Relaxed crystal structures

PbSe (Fm-3m), relaxed in optB88-vdW:
{"group": "Fm-3m", "cell": {"a": 6.202}, "sites": [["Pb", "4a", 0, 0, 0], ["Se", "4b", 0.5, 0.5, 0.5]]}

Ca2PbSnSe4 (Cmmm), relaxed in r2SCAN+rVV10:
{"group": "Cmmm", "cell": {"a": 8.488, "b": 11.998, "c": 4.245}, "sites": [["Pb", "2a", 0, 0, 0], ["Sn", "2b", 0.5, 0, 0], ["Ca", "4f", 0.25, 0.25, 0.5], ["Se", "4h", 0.2556, 0, 0.5], ["Se", "4i", 0, 0.2529, 0]]}

Na2PbPoSe4 (Cmmm), relaxed in r2SCAN+rVV10:
{"group": "Cmmm", "cell": {"a": 8.506, "b": 11.555, "c": 4.207}, "sites": [["Pb", "2a", 0, 0, 0], ["Po", "2b", 0.5, 0, 0], ["Na", "4f", 0.25, 0.25, 0.5], ["Se", "4h", 0.262, 0, 0.5], ["Se", "4i", 0, 0.2544, 0]]}

PbYBiSe4 (P2/m), relaxed in r2SCAN+rVV10:
{"group": "P2/m", "cell": {"a": 8.55, "b": 4.18, "c": 7.158, "beta": 124.97}, "sites": [["Pb", "1a", 0, 0, 0], ["Bi", "1d", 0.5, 0, 0], ["Y", "1h", 0.5, 0.5, 0.5], ["Se", "2n", 0.2603, 0.5, 0.0038], ["Se", "2m", 0.2725, 0, 0.5072]]}

PbYBiSe4 (P2/m), relaxed in r2SCAN:
{"group": "P2/m", "cell": {"a": 8.631, "b": 4.201, "c": 7.197, "beta": 124.96}, "sites": [["Pb", "1a", 0, 0, 0], ["Bi", "1d", 0.5, 0, 0], ["Y", "1h", 0.5, 0.5, 0.5], ["Se", "2n", 0.2623, 0.5, 0.0063], ["Se", "2m", 0.2755, 0, 0.5077]]}

PbBiScSe4 (P2/m), relaxed in r2SCAN+rVV10:
{"group": "P2/m", "cell": {"a": 8.627, "b": 4.062, "c": 7.089, "beta": 125.04}, "sites": [["Pb", "1a", 0, 0, 0], ["Bi", "1d", 0.5, 0, 0], ["Sc", "1h", 0.5, 0.5, 0.5], ["Se", "2n", 0.2687, 0.5, 0.0215], ["Se", "2m", 0.2871, 0, 0.5059]]}

Pb2SnTeSe2 (P-3m1), relaxed in r2SCAN+rVV10:
{"group": "P-3m1", "cell": {"a": 4.388, "c": 10.746}, "sites": [["Te", "1a", 0, 0, 0], ["Pb", "2d", "1/3", "2/3", 0.184], ["Se", "2d", "2/3", "1/3", 0.3466], ["Sn", "1b", 0, 0, 0.5]]}

NaPbBiSe3 (Pm), relaxed in r2SCAN+rVV10:
{"group": "Pm", "cell": {"a": 7.403, "b": 4.239, "c": 10.444, "beta": 89.51}, "sites": [["Bi", "1a", 0, 0, 0], ["Pb", "1a", 0.3181, 0, 0.3493], ["Pb", "1a", 0.6471, 0, 0.6865], ["Na", "1b", 0.4799, 0.5, 0.0101], ["Bi", "1b", 0.8127, 0.5, 0.349], ["Na", "1b", 0.1522, 0.5, 0.692], ["Se", "1a", 0.6536, 0, 0.1901], ["Se", "1a", -0.0307, 0, 0.5146], ["Se", "1a", 0.3068, 0, 0.8569], ["Se", "1b", 0.1371, 0.5, 0.1811], ["Se", "1b", 0.485, 0.5, 0.5176], ["Se", "1b", 0.8219, 0.5, 0.8584]]}
